Relaxed point defects in NaTh2P3 (Immm)

Each is one defect in a periodic cell, named by the atoms that it adds and removes. Nearby atoms may have rearranged, and its site needn't be the most stable one. Unless it was free, the lattice is the bulk crystal's, which may come from another functional.

P in place of one Na atom (Na7P25Th16, charge -3, atomic moments summing to 0.5 μB), loosely relaxed in r2SCAN:
48
Lattice="8.4394 0 -5.7769 -8.4394 0 -5.7769 0 12.8433 0" pbc="T T T"
Th -0.009 4.358 -11.502
Th -0.005 8.48 -11.507
P -0.006 12.839 -8.858
Th -2.134 2.052 -8.658
Th 2.117 2.05 -8.653
Th -2.135 10.785 -8.669
Th 2.121 10.784 -8.662
P 4.263 3.949 -8.617
P -4.284 3.957 -8.617
P -0.013 4.01 -8.615
Na -2.131 6.421 -8.621
Na 2.119 6.418 -8.625
P -0.002 8.83 -8.619
P -4.278 8.885 -8.622
P 4.275 8.887 -8.621
P -4.203 12.839 -8.609
P 4.187 12.841 -8.61
Na -0.061 12.79 -6.178
P -2.105 2.403 -5.771
P 2.097 2.423 -5.768
P -2.105 10.425 -5.776
P 2.093 10.425 -5.776
Na -4.235 -0.001 -5.72
P -6.304 2.518 -5.694
P 6.291 2.509 -5.695
Th -0.009 4.32 -5.725
Th -4.193 4.356 -5.726
Th 4.186 4.358 -5.731
P -6.318 6.414 -5.729
P -2.09 6.424 -5.733
P 2.075 6.412 -5.734
P 6.306 6.425 -5.729
Th -4.198 8.481 -5.732
Th -0.003 8.513 -5.729
Th 4.18 8.479 -5.732
P -6.305 10.326 -5.699
P 6.286 10.32 -5.703
Na 4.201 12.84 -5.72
P 0.009 0.01 -3.664
Th -2.012 1.929 -2.787
Th 1.996 1.942 -2.784
P -0.014 4.014 -2.833
Na -2.11 6.426 -2.843
Na 2.093 6.417 -2.843
P -0.004 8.823 -2.839
Th -2.003 10.906 -2.794
Th 1.997 10.905 -2.79
P -0.012 12.831 -1.526

P in place of one Th atom (Na8P25Th15, charge +1), loosely relaxed in r2SCAN:
48
Lattice="8.4394 0 -5.7769 -8.4394 0 -5.7769 0 12.8433 0" pbc="T T T"
P 0.019 3.44 -10.801
P 0.001 4.144 -8.831
P -0.007 0.069 -8.675
Na -2.178 6.526 -8.71
Na 2.178 6.53 -8.71
P 0.001 8.853 -8.688
Th -2.096 10.784 -8.691
Th 2.089 10.784 -8.698
Th -2.191 2.013 -8.615
Th 2.195 2.003 -8.598
P -2.14 2.466 -5.831
P 2.146 2.475 -5.817
P 6.652 2.64 -5.751
Th -0.01 4.357 -5.778
Th -4.265 4.51 -5.779
Th 4.252 4.52 -5.779
P -2.104 6.417 -5.811
P 2.095 6.417 -5.814
P -6.18 6.513 -5.782
P 6.178 6.512 -5.782
Th -4.214 8.541 -5.796
Th 0 8.472 -5.795
Th 4.212 8.538 -5.795
P -6.38 10.41 -5.788
P -2.066 10.445 -5.787
P 6.368 10.416 -5.784
P 2.062 10.452 -5.789
Na -4.141 12.628 -5.793
Na 4.141 12.62 -5.789
Na -0.012 12.771 -5.789
P -6.629 2.581 -5.731
P -0.001 4.019 -3.056
Th -2.059 2.112 -2.975
Th 2.062 2.106 -2.973
P -4.191 0.052 -2.9
P -0.007 0.058 -2.88
P 4.197 0.052 -2.906
P -4.209 3.985 -2.882
P 4.193 3.987 -2.882
Na -2.036 6.376 -2.873
Na 2.038 6.377 -2.871
P 0.003 8.839 -2.9
P -4.219 8.922 -2.906
P 4.215 8.926 -2.905
Th -2.094 10.783 -2.88
Th 2.083 10.792 -2.881
Th -0.008 8.311 -0.015
Na -0.005 12.671 -0.003

P in place of one Th atom (Na8P25Th15, charge +3), loosely relaxed in r2SCAN:
48
Lattice="8.4394 0 -5.7769 -8.4394 0 -5.7769 0 12.8433 0" pbc="T T T"
P 0.111 4.169 -8.803
P 0.03 0.045 -8.748
Th -2.084 2.058 -8.722
Na -2.073 6.412 -8.715
P -4.192 8.797 -8.667
P 0.018 8.823 -8.683
Th -2.093 10.738 -8.69
Th 2.118 10.76 -8.695
Th 2.144 2.094 -8.591
Na 2.187 6.57 -8.562
P -2.037 2.424 -5.859
P 6.601 2.654 -5.876
P 6.335 6.263 -5.875
P 2.147 2.296 -5.806
Th 0.031 4.35 -5.768
Th -4.141 4.375 -5.763
Th 4.226 4.38 -5.796
P -2.121 6.344 -5.806
Th -4.19 8.426 -5.777
Th 0.015 8.433 -5.786
Th 4.212 8.443 -5.796
Th 8.429 8.382 -5.78
P -6.334 10.306 -5.794
P -2.117 10.342 -5.797
P 6.342 10.338 -5.793
P 2.121 10.35 -5.791
Na -4.062 12.523 -5.82
Na 8.364 12.541 -5.817
Na 4.126 12.614 -5.823
Na 0.012 12.756 -5.815
P 2.117 6.372 -5.745
P -6.326 6.252 -5.583
P -7.222 4.277 -4.963
Th 2.107 2.015 -3.06
P -4.211 0.012 -2.958
Th -2.083 1.995 -2.962
P 4.239 0.024 -2.918
P -4.186 3.936 -2.915
P 4.177 3.914 -2.866
Na -2.125 6.488 -2.95
P -4.202 8.839 -2.901
P 0.017 8.801 -2.884
Th -2.092 10.733 -2.905
Th 2.128 10.717 -2.889
P 0.035 12.83 -2.884
P 0.052 4.037 -2.846
Na 2.085 6.358 -2.843
P -0.678 4.42 -0.679

P in place of one Th atom (Na8P25Th15, charge -1), loosely relaxed in r2SCAN:
48
Lattice="8.4394 0 -5.7769 -8.4394 0 -5.7769 0 12.8433 0" pbc="T T T"
P -0.011 0.037 -8.688
P 4.188 0.037 -8.685
Th -2.068 2.141 -8.655
Th 2.051 2.135 -8.661
Na -2.055 6.339 -8.703
Na 2.032 6.332 -8.702
P -0.005 8.834 -8.687
Th -2.099 10.792 -8.696
Th 2.078 10.792 -8.699
P -0.011 4.031 -8.502
P -2.187 2.446 -5.769
P 2.171 2.446 -5.77
P -6.58 2.569 -5.845
P 6.56 2.587 -5.844
Th -4.293 4.445 -5.789
Th 4.263 4.455 -5.788
P -2.104 6.422 -5.769
P 2.078 6.414 -5.771
P -6.181 6.51 -5.798
P 6.163 6.508 -5.796
Th -4.217 8.507 -5.788
Th -0.003 8.457 -5.792
Th 4.191 8.502 -5.788
P -6.39 10.395 -5.791
P -2.081 10.448 -5.791
P 6.363 10.392 -5.792
P 2.06 10.451 -5.789
Na -4.168 12.712 -5.796
Na 4.162 12.719 -5.796
Na -0.009 12.832 -5.785
Na 8.42 12.776 -5.789
Th -0.018 4.296 -5.73
P -0.012 0.03 -2.89
P 4.238 0.038 -2.911
Th -2.142 2.061 -2.895
Th 2.122 2.054 -2.895
P -4.241 3.997 -2.904
P 4.212 3.998 -2.904
Na -2.142 6.433 -2.874
Na 2.122 6.438 -2.873
P -0.008 8.841 -2.894
P -4.229 8.911 -2.9
P 4.219 8.913 -2.9
Th -2.111 10.787 -2.885
Th 2.087 10.786 -2.885
P -0.011 4.045 -2.788
P -0.009 3.798 -0.536
Th -0.002 8.294 -0.012

P in place of one Th atom (Na8P25Th15, charge +4, atomic moments summing to 0.4 μB), loosely relaxed in r2SCAN:
48
Lattice="8.4394 0 -5.7769 -8.4394 0 -5.7769 0 12.8433 0" pbc="T T T"
P 1.144 4.32 -10.744
P 0.077 4.182 -8.801
P 0.022 0.04 -8.743
Th -2.09 2.042 -8.699
Na -2.054 6.419 -8.724
P -4.189 8.785 -8.674
P 0.017 8.831 -8.685
Th -2.097 10.732 -8.696
Th 2.121 10.755 -8.697
Th 2.119 2.073 -8.59
Na 2.186 6.583 -8.571
P 6.588 2.602 -5.864
P 6.45 6.195 -5.915
P 2.136 2.318 -5.799
P -2.032 2.441 -5.849
Th -4.135 4.389 -5.769
Th 0.03 4.367 -5.765
Th 4.233 4.364 -5.794
P -2.11 6.344 -5.816
Th -4.187 8.435 -5.781
Th 0.024 8.442 -5.79
Th 4.215 8.442 -5.794
P -6.315 10.321 -5.801
P -2.11 10.337 -5.799
P 2.145 10.335 -5.8
P 6.344 10.327 -5.797
Na -4.066 12.522 -5.817
Na 8.364 12.54 -5.818
Na 4.13 12.6 -5.818
Na 0.018 12.739 -5.82
P 2.138 6.355 -5.748
P -6.346 6.255 -5.599
Th 2.106 2.01 -3.053
P -4.223 0.024 -2.951
Th -2.092 1.984 -2.967
Na -2.118 6.521 -2.97
P 4.23 0.036 -2.915
P -4.213 3.921 -2.92
P 4.169 3.91 -2.862
P -4.198 8.833 -2.899
P 0.021 8.82 -2.892
Th -2.092 10.733 -2.909
Th 2.138 10.717 -2.899
P 0.037 12.839 -2.895
P 0.027 4.087 -2.754
Na 2.093 6.375 -2.848
P -0.713 4.37 -0.648
Th 0.015 8.414 -0.009

Na in place of one P atom (Na9P23Th16, charge +2), relaxed in r2SCAN:
48
Lattice="8.4394 0 -5.7769 -8.4394 0 -5.7769 0 12.8433 0" pbc="T T T"
P -0.01 0.001 -8.671
Th -2.133 1.982 -8.672
Th 2.131 1.973 -8.67
Na -0.003 5.944 -8.666
Na -2.807 6.475 -8.67
Na 2.798 6.476 -8.67
P 0.008 8.835 -8.672
Th -2.11 10.751 -8.671
Th 2.105 10.754 -8.671
P -4.191 12.813 -8.67
P 4.204 12.829 -8.671
P -2.083 6.34 -5.881
P 2.091 6.343 -5.878
P -6.351 2.38 -5.768
P -2.08 2.381 -5.797
P 2.089 2.377 -5.793
P 6.357 2.379 -5.772
Th -4.222 4.311 -5.782
Th 4.216 4.314 -5.784
Th 0.002 8.434 -5.785
Th -4.218 8.453 -5.785
Th 4.222 8.455 -5.782
P -6.329 10.361 -5.78
P -2.111 10.359 -5.782
P 2.109 10.362 -5.784
P 6.328 10.36 -5.783
Na -4.215 12.747 -5.782
Na 4.225 12.748 -5.781
Na -0.003 12.787 -5.784
Na 8.437 12.787 -5.777
Th -0.002 4.252 -5.67
P -6.349 6.341 -5.688
P 6.354 6.343 -5.686
Th -2.129 1.976 -2.893
Th 2.133 1.979 -2.894
P -4.223 3.91 -2.895
P 4.214 3.908 -2.894
P -0.003 4.026 -2.892
Na -2.016 6.424 -2.894
Na 2.026 6.424 -2.895
P 0.003 8.811 -2.895
P -4.183 8.858 -2.895
P 4.18 8.858 -2.895
Th -2.089 10.754 -2.895
Th 2.084 10.759 -2.894
P 0.003 12.825 -2.894
Th -0.002 4.254 -0.115
Th 0.001 8.434 -0.005

Na in place of one P atom (Na9P23Th16, charge +4), loosely relaxed in r2SCAN:
48
Lattice="8.4394 0 -5.7769 -8.4394 0 -5.7769 0 12.8433 0" pbc="T T T"
Na 0.001 12.789 -11.55
P -0.002 0.04 -8.669
Th -2.235 1.852 -8.668
Th 2.237 1.857 -8.671
Na 0.002 6.239 -8.666
Na -2.92 6.432 -8.672
Na 2.917 6.441 -8.672
P 0 8.914 -8.671
Th -2.118 10.736 -8.673
Th 2.12 10.727 -8.673
P -2.067 6.323 -5.938
P 2.064 6.334 -5.936
P -2.031 2.399 -5.832
P 2.037 2.391 -5.829
Th -4.228 4.287 -5.785
Th 4.211 4.288 -5.783
Th -4.214 8.465 -5.783
Th -0.003 8.478 -5.789
Th 4.226 8.465 -5.78
Th 8.438 8.481 -5.777
P -6.318 10.367 -5.782
P -2.123 10.371 -5.787
P 2.119 10.366 -5.786
P 6.316 10.371 -5.78
Na -4.22 12.721 -5.784
Na 4.22 12.718 -5.782
Na -0.003 12.79 -5.785
P -6.4 2.391 -5.733
P 6.409 2.4 -5.732
Th 0.002 4.318 -5.583
P -6.376 6.332 -5.629
P 6.373 6.323 -5.629
Th -2.11 1.95 -2.89
Th 2.12 1.951 -2.894
P -4.213 3.865 -2.896
P 4.206 3.864 -2.896
P -0.004 4.017 -2.893
Na -2.019 6.464 -2.893
Na 2.017 6.461 -2.893
P -4.166 8.848 -2.893
P 0.004 8.78 -2.895
P 4.176 8.848 -2.893
Th -2.066 10.728 -2.895
Th 2.076 10.724 -2.894
P -4.203 12.802 -2.895
P 0.001 12.821 -2.893
P 4.202 12.802 -2.895
Th 0.003 4.316 -0.205

Na in place of one P atom (Na9P23Th16, charge +3, atomic moments summing to 0.3 μB), loosely relaxed in r2SCAN:
48
Lattice="8.4394 0 -5.7769 -8.4394 0 -5.7769 0 12.8433 0" pbc="T T T"
P -0.003 0.012 -8.669
Th -2.152 1.926 -8.671
Th 2.161 1.924 -8.671
Na -0.001 6.093 -8.668
Na -2.873 6.444 -8.67
Na 2.868 6.452 -8.669
P 0.005 8.859 -8.671
Th -2.102 10.74 -8.674
Th 2.105 10.734 -8.675
P -4.201 12.82 -8.67
P 4.206 12.825 -8.671
P -2.072 6.334 -5.905
P 2.073 6.334 -5.904
P -6.375 2.383 -5.757
P -2.055 2.385 -5.809
P 2.063 2.382 -5.806
P 6.384 2.384 -5.759
Th -4.222 4.297 -5.783
Th 4.217 4.299 -5.785
Th -8.437 8.464 -5.775
Th -4.218 8.453 -5.781
Th 0.002 8.464 -5.789
Th 4.222 8.453 -5.781
P -6.318 10.367 -5.786
P -2.124 10.365 -5.785
P 2.121 10.367 -5.786
P 6.316 10.366 -5.786
Na -4.217 12.739 -5.782
Na 4.222 12.739 -5.78
Na -0.002 12.786 -5.784
Na 8.438 12.786 -5.776
P -6.366 6.333 -5.657
P 6.367 6.334 -5.658
Th -0.003 4.274 -5.645
Th -2.124 1.964 -2.893
Th 2.127 1.96 -2.895
P -4.226 3.884 -2.895
P 4.214 3.881 -2.896
P -0.004 4.035 -2.895
Na -2.013 6.455 -2.892
Na 2.013 6.454 -2.891
P 0.001 8.799 -2.893
P -4.177 8.855 -2.893
P 4.182 8.855 -2.892
Th -2.086 10.746 -2.897
Th 2.084 10.748 -2.897
P -0.004 12.822 -2.892
Th -0.001 4.273 -0.144

Na in place of one Th atom (Na9P24Th15, charge -3), loosely relaxed in r2SCAN:
48
Lattice="8.4394 0 -5.7769 -8.4394 0 -5.7769 0 12.8433 0" pbc="T T T"
Th -2.076 2.114 -8.711
Th 2.076 2.116 -8.708
Na 2.078 6.343 -8.683
Na -2.085 6.358 -8.684
P 0.002 8.848 -8.669
Th -2.113 10.802 -8.679
Th 2.103 10.8 -8.68
P -0.001 12.839 -8.669
P -0.004 3.996 -8.576
Na 0 0.044 -5.778
Na -4.234 0.061 -5.779
Na 4.235 0.059 -5.779
P -6.23 2.338 -5.779
P 6.231 2.346 -5.776
P -2.159 2.432 -5.775
P 2.163 2.426 -5.78
Th -4.292 4.347 -5.779
Th 0.001 4.318 -5.779
Th 4.281 4.348 -5.779
Na 8.435 4.297 -5.778
P -2.104 6.432 -5.78
P 2.101 6.438 -5.778
P -6.241 6.491 -5.779
P 6.236 6.488 -5.779
Th -4.222 8.463 -5.779
Th 0.001 8.453 -5.779
Th 4.226 8.46 -5.779
P -6.37 10.391 -5.778
P -2.094 10.423 -5.778
P 2.088 10.422 -5.778
P 6.359 10.394 -5.778
P -0.003 3.996 -2.981
P -4.221 -0.001 -2.889
P -4.221 4.018 -2.891
P 4.219 4.019 -2.89
Na -2.083 6.347 -2.874
Na 2.08 6.346 -2.874
P 0.002 8.847 -2.889
P -4.219 8.886 -2.891
P 4.221 8.885 -2.89
Th -2.113 10.802 -2.877
Th 2.104 10.799 -2.878
P 0.001 12.839 -2.888
P 4.219 12.84 -2.892
Th -2.075 2.113 -2.845
Th 2.077 2.118 -2.844
Na -0.002 0.095 -0.002
Th -0.002 8.335 -0.002

Na in place of one Th atom (Na9P24Th15, charge -2, atomic moments summing to 0.6 μB), loosely relaxed in r2SCAN:
48
Lattice="8.4394 0 -5.7769 -8.4394 0 -5.7769 0 12.8433 0" pbc="T T T"
Th -2.078 2.083 -8.708
Th 2.083 2.079 -8.705
Na -2.078 6.362 -8.684
Na 2.071 6.355 -8.685
P 0 8.845 -8.669
Th -2.114 10.789 -8.68
Th 2.105 10.785 -8.682
P -0.001 12.841 -8.669
P 0.001 3.976 -8.565
Na -0.001 0.016 -5.778
Na -4.24 0.057 -5.778
Na 4.242 0.055 -5.779
P -6.252 2.37 -5.778
P -2.158 2.444 -5.778
P 2.162 2.441 -5.778
P 6.257 2.376 -5.778
Th -0.003 4.346 -5.779
Th -4.288 4.388 -5.779
Th 4.283 4.386 -5.779
P -2.112 6.436 -5.78
P 2.109 6.436 -5.778
P -6.237 6.489 -5.781
P 6.232 6.49 -5.779
Th -4.23 8.482 -5.778
Th 0.002 8.468 -5.778
Th 4.229 8.481 -5.777
P -6.374 10.396 -5.78
P -2.097 10.424 -5.779
P 2.091 10.426 -5.779
P 6.364 10.397 -5.779
P -0.006 3.976 -2.992
P -4.22 0.001 -2.889
P 4.219 0.003 -2.892
Th -2.083 2.08 -2.851
P -4.223 3.995 -2.891
P 4.216 3.991 -2.89
Na -2.075 6.358 -2.874
Na 2.071 6.357 -2.874
P 0.003 8.846 -2.887
P -4.218 8.881 -2.889
P 4.22 8.883 -2.888
Th -2.113 10.786 -2.878
Th 2.106 10.789 -2.878
P -0.003 12.841 -2.888
Th 2.079 2.082 -2.849
Na -0.002 0.065 -0.001
Na 0 4.334 -0.001
Th 0 8.344 -0.001

Th in place of one P atom (Na8P23Th17, charge +1), loosely relaxed in r2SCAN:
48
Lattice="8.4394 0 -5.7769 -8.4394 0 -5.7769 0 12.8433 0" pbc="T T T"
Th 2.112 1.635 -8.665
Th -2.119 2.03 -8.669
P 4.169 3.803 -8.669
Th 1.702 4.866 -8.68
Na -2.329 6.487 -8.67
Na 2.17 7.678 -8.67
P -0.107 8.887 -8.672
Th -2.193 10.769 -8.669
Th 2.099 10.902 -8.669
P -0.178 12.77 -8.672
P 2.028 6.312 -6.117
P 1.996 2.425 -5.866
P -2.093 2.328 -5.795
P 6.351 2.327 -5.766
Th -4.214 4.256 -5.753
Th 4.229 4.254 -5.813
P -2.165 6.357 -5.793
P 6.274 6.358 -5.768
Th -4.233 8.463 -5.763
Th -0.07 8.453 -5.81
Th 4.207 8.464 -5.803
Th 8.369 8.457 -5.76
P -6.37 10.365 -5.761
P -2.151 10.38 -5.784
P 2.069 10.364 -5.803
P 6.289 10.382 -5.778
Na 4.233 12.75 -5.768
Na -4.208 12.755 -5.794
Na -0.042 12.774 -5.781
Na 8.402 12.785 -5.789
P -6.451 2.438 -5.683
Th -0.147 4.265 -5.65
P -6.416 6.321 -5.449
P 4.183 0.024 -2.892
Th -2.184 1.945 -2.892
Th 2.087 2.036 -2.892
P -0.047 4.047 -2.896
P 4.166 3.971 -2.894
Na 2.088 6.374 -2.903
Na -2.12 6.493 -2.892
P 0.038 8.731 -2.896
P 4.164 8.761 -2.896
P -4.093 8.914 -2.894
Th 2.074 10.738 -2.893
Th -2.047 10.765 -2.893
P -4.105 12.734 -2.892
P 0.061 12.824 -2.897
Th -0.148 4.275 -0.149

Th in place of one P atom (Na8P23Th17, charge +3), relaxed in r2SCAN:
48
Lattice="8.4394 0 -5.7769 -8.4394 0 -5.7769 0 12.8433 0" pbc="T T T"
P -0.19 0.006 -8.634
Th -2.29 2.037 -8.625
Th 2.014 2.01 -8.631
P -0.111 3.848 -8.637
P 4.091 4.037 -8.63
Na -2.991 6.421 -8.648
Na 2.526 6.423 -8.606
P 4.106 8.811 -8.647
P -0.092 8.983 -8.629
Th -2.263 10.811 -8.625
Th 2.015 10.832 -8.632
P 4.172 12.835 -8.628
Na -0.418 6.417 -8.442
P -2.177 6.422 -5.861
Na -0.107 0.005 -5.752
Th -0.147 4.281 -5.754
Th 4.102 8.508 -5.769
Na -4.344 0 -5.736
Na 8.304 0.002 -5.733
P -2.259 2.415 -5.746
P 1.997 2.403 -5.741
P 6.203 2.427 -5.744
P -6.44 2.471 -5.735
Th -4.279 4.33 -5.691
Th 4.099 4.335 -5.744
Th 8.244 4.292 -5.69
P 1.933 6.418 -5.7
Th -4.278 8.523 -5.712
Th 8.246 8.542 -5.683
Th -0.144 8.555 -5.735
P -6.455 10.373 -5.735
P -2.28 10.426 -5.746
P 1.985 10.437 -5.741
P 6.181 10.412 -5.738
Na 4.057 12.839 -5.742
P 6.209 6.421 -5.636
P -0.161 0.008 -2.848
Th 1.955 2.048 -2.841
Th -2.24 2.066 -2.842
P -0.045 4.178 -2.833
P 3.887 4.154 -2.822
Na -2.18 6.422 -2.838
Th 1.898 6.42 -2.841
P -0.033 8.666 -2.819
P 3.895 8.692 -2.844
Th -2.213 10.771 -2.843
Th 1.956 10.796 -2.843
P 4.072 12.835 -2.847

Th in place of one P atom (Na8P23Th17, charge +5, atomic moments summing to 0.7 μB), relaxed in r2SCAN:
48
Lattice="8.4394 0 -5.7769 -8.4394 0 -5.7769 0 12.8433 0" pbc="T T T"
P -0.174 0.002 -8.629
Th -2.27 2.01 -8.624
Th 2.022 2.011 -8.643
P -0.109 3.845 -8.641
P 4.114 4.023 -8.637
Na -3.046 6.422 -8.634
P 4.121 8.825 -8.643
P -0.1 8.985 -8.638
Th -2.263 10.829 -8.625
Th 2.016 10.832 -8.643
P 4.165 12.839 -8.629
Na -0.546 6.415 -8.533
Na 2.484 6.424 -8.538
P -2.169 6.422 -5.864
Th -0.132 4.286 -5.764
Th 4.094 4.331 -5.76
Th 4.098 8.516 -5.766
Th -0.127 8.55 -5.759
Na -4.359 0 -5.737
Na -0.084 0.003 -5.749
Na 8.317 0.002 -5.728
P -2.25 2.405 -5.74
P 2.003 2.412 -5.744
P 6.191 2.407 -5.736
P -6.441 2.516 -5.741
Th -4.233 4.309 -5.702
Th 8.201 4.273 -5.7
Th -4.232 8.534 -5.708
Th 8.207 8.566 -5.697
P -6.445 10.328 -5.742
P -2.259 10.437 -5.738
P 1.994 10.43 -5.743
P 6.186 10.433 -5.738
Na 4.057 12.842 -5.741
P 1.953 6.42 -5.635
P 6.222 6.42 -5.606
P -0.154 0.006 -2.847
Th -2.229 2.044 -2.846
Th 1.962 2.038 -2.841
P 3.9 4.13 -2.828
P -0.048 4.156 -2.832
Na -2.181 6.422 -2.842
Th 1.886 6.419 -2.81
P -0.044 8.684 -2.829
P 3.908 8.72 -2.832
Th -2.221 10.8 -2.847
Th 1.955 10.804 -2.842
P 4.075 12.838 -2.846

Th in place of one P atom (Na8P23Th17, charge +7), relaxed in r2SCAN:
48
Lattice="8.4394 0 -5.7769 -8.4394 0 -5.7769 0 12.8433 0" pbc="T T T"
Th -2.212 1.609 -8.678
Th 2.238 1.869 -8.67
P -4.163 3.889 -8.673
Th -1.687 4.862 -8.655
Na 2.336 6.631 -8.67
Na -2.193 7.69 -8.677
P 0.124 8.895 -8.671
Th 2.198 10.727 -8.67
Th -2.045 10.771 -8.669
P 0.077 12.836 -8.675
P -2.046 6.264 -6.264
P -1.94 2.498 -5.962
Th 4.202 4.306 -5.854
P -6.315 2.373 -5.76
P 2.127 2.374 -5.797
P 2.158 6.346 -5.83
Th -8.374 8.452 -5.756
Th -4.232 8.492 -5.805
Th 0.064 8.455 -5.81
Th 4.21 8.492 -5.762
P -2.076 10.318 -5.804
P 6.366 10.316 -5.758
P -6.317 10.368 -5.777
P 2.124 10.366 -5.785
Na -8.41 12.742 -5.784
Na -4.231 12.665 -5.773
Na 4.208 12.668 -5.794
Na 0.03 12.752 -5.788
Th -4.24 4.301 -5.708
P -6.281 6.343 -5.73
P 6.492 2.485 -5.629
Th 0.153 4.347 -5.538
P 6.4 6.256 -5.288
P -4.153 0.009 -2.896
P -0.034 0.003 -2.898
Th 2.113 1.878 -2.892
Th -2.068 2.003 -2.89
P -4.186 3.899 -2.893
P 0.065 4.012 -2.892
Na -2.114 6.495 -2.894
Na 2.17 6.571 -2.891
P -0.023 8.718 -2.894
P -4.153 8.773 -2.895
P 4.116 9.03 -2.896
Th -2.079 10.693 -2.893
Th 1.985 10.725 -2.893
P 4.16 12.739 -2.897
Th 0.147 4.344 -0.245

Th in place of one P atom (Na8P23Th17, charge +2, atomic moments summing to 0.5 μB), loosely relaxed in r2SCAN:
48
Lattice="8.4394 0 -5.7769 -8.4394 0 -5.7769 0 12.8433 0" pbc="T T T"
Th 2.127 1.648 -8.668
Th -2.116 2.005 -8.672
P 4.176 3.816 -8.675
Th 1.673 4.866 -8.665
Na -2.311 6.511 -8.673
Na 2.178 7.675 -8.669
P -0.105 8.884 -8.668
Th -2.181 10.762 -8.671
Th 2.095 10.887 -8.672
P -0.166 12.78 -8.673
P 2.019 6.308 -6.123
P 1.993 2.433 -5.865
P -2.13 2.338 -5.796
P 6.311 2.341 -5.778
Th -4.229 4.279 -5.78
Th 4.215 4.282 -5.786
P -2.16 6.353 -5.801
P 6.277 6.355 -5.768
Th -4.223 8.466 -5.759
Th -0.065 8.456 -5.804
Th 4.217 8.471 -5.804
Th 8.376 8.459 -5.755
P -6.357 10.356 -5.764
P -2.144 10.377 -5.786
P 2.08 10.354 -5.804
P 6.295 10.378 -5.779
Na -4.202 12.737 -5.791
Na 4.236 12.738 -5.768
Na -0.05 12.77 -5.782
Na 8.392 12.777 -5.788
P -6.453 2.436 -5.695
Th -0.15 4.263 -5.633
P -6.415 6.314 -5.437
P 4.193 0.017 -2.893
Th -2.181 1.918 -2.895
Th 2.1 2.017 -2.897
P -0.047 4.033 -2.895
P 4.181 3.957 -2.894
Na 2.078 6.398 -2.9
Na -2.129 6.5 -2.896
P 0.031 8.743 -2.89
P 4.164 8.77 -2.893
P -4.094 8.928 -2.893
Th 2.075 10.735 -2.894
Th -2.046 10.77 -2.895
P -4.113 12.729 -2.888
P 0.06 12.834 -2.898
Th -0.149 4.269 -0.154

Th in place of one P atom (Na8P23Th17, charge +4, atomic moments summing to 0.3 μB), relaxed in r2SCAN:
48
Lattice="8.4394 0 -5.7769 -8.4394 0 -5.7769 0 12.8433 0" pbc="T T T"
P -0.177 0.004 -8.631
Th -2.276 2.026 -8.623
Th 2.021 2.019 -8.636
P -0.099 3.864 -8.642
P 4.103 4.045 -8.631
Na -3.05 6.419 -8.632
P 4.116 8.799 -8.647
P -0.085 8.97 -8.634
Th -2.253 10.822 -8.624
Th 2.02 10.823 -8.639
P 4.168 12.837 -8.627
Na -0.545 6.418 -8.522
Na 2.479 6.423 -8.54
P -2.177 6.423 -5.865
Na -0.088 0.004 -5.75
Th -0.132 4.286 -5.763
Th 4.098 8.515 -5.764
Na -4.354 0 -5.736
Na 8.315 0.001 -5.729
P -2.238 2.406 -5.744
P 2.008 2.407 -5.743
P 6.207 2.409 -5.74
P -6.434 2.491 -5.737
Th -4.238 4.301 -5.694
Th 4.097 4.331 -5.738
Th 8.213 4.266 -5.705
P 1.953 6.42 -5.671
Th -4.24 8.543 -5.713
Th -0.13 8.549 -5.743
Th 8.213 8.571 -5.698
P -6.451 10.351 -5.74
P -2.268 10.436 -5.744
P 1.989 10.437 -5.745
P 6.179 10.431 -5.736
Na 4.061 12.842 -5.738
P 6.23 6.419 -5.614
P -0.16 0.005 -2.849
Th 1.958 2.044 -2.841
Th -2.24 2.054 -2.843
P 3.884 4.148 -2.818
P -0.043 4.177 -2.835
Na -2.184 6.421 -2.841
Th 1.884 6.42 -2.843
P -0.035 8.668 -2.823
P 3.891 8.694 -2.837
Th -2.217 10.784 -2.846
Th 1.958 10.799 -2.843
P 4.079 12.838 -2.843

Th in place of one P atom (Na8P23Th17, charge +6, atomic moments summing to 0.4 μB), loosely relaxed in r2SCAN:
48
Lattice="8.4394 0 -5.7769 -8.4394 0 -5.7769 0 12.8433 0" pbc="T T T"
Th -2.182 1.645 -8.671
Th 2.175 1.921 -8.67
P -4.129 3.876 -8.671
Th -1.629 4.918 -8.667
Na 2.327 6.598 -8.669
Na -2.209 7.698 -8.675
P 0.123 8.875 -8.67
Th 2.197 10.736 -8.673
Th -2.054 10.775 -8.672
P 0.069 12.812 -8.672
P -2.032 6.273 -6.235
P -1.963 2.474 -5.92
P -6.287 2.356 -5.778
P 2.153 2.355 -5.783
Th 4.21 4.301 -5.85
P 2.151 6.336 -5.821
Th -8.366 8.465 -5.763
Th -4.246 8.493 -5.804
Th 0.072 8.465 -5.8
Th 4.192 8.494 -5.76
P -2.087 10.316 -5.804
P 6.354 10.314 -5.763
P -6.313 10.384 -5.78
P 2.125 10.381 -5.787
Na -8.413 12.749 -5.784
Na -4.225 12.687 -5.771
Na 4.214 12.688 -5.793
Na 0.027 12.752 -5.783
P 6.475 2.471 -5.65
Th -4.231 4.299 -5.715
P -6.288 6.336 -5.741
Th 0.157 4.288 -5.579
P 6.411 6.272 -5.328
P -4.185 0.024 -2.894
P -0.035 0.005 -2.896
Th 2.132 1.886 -2.894
Th -2.091 2.001 -2.89
P -4.199 3.91 -2.893
P 0.065 4.019 -2.895
Na -2.095 6.482 -2.896
Na 2.167 6.538 -2.893
P -0.025 8.73 -2.893
P -4.162 8.767 -2.893
P 4.099 9.013 -2.894
Th -2.089 10.705 -2.895
Th 1.985 10.738 -2.895
P 4.191 12.742 -2.894
Th 0.156 4.288 -0.211
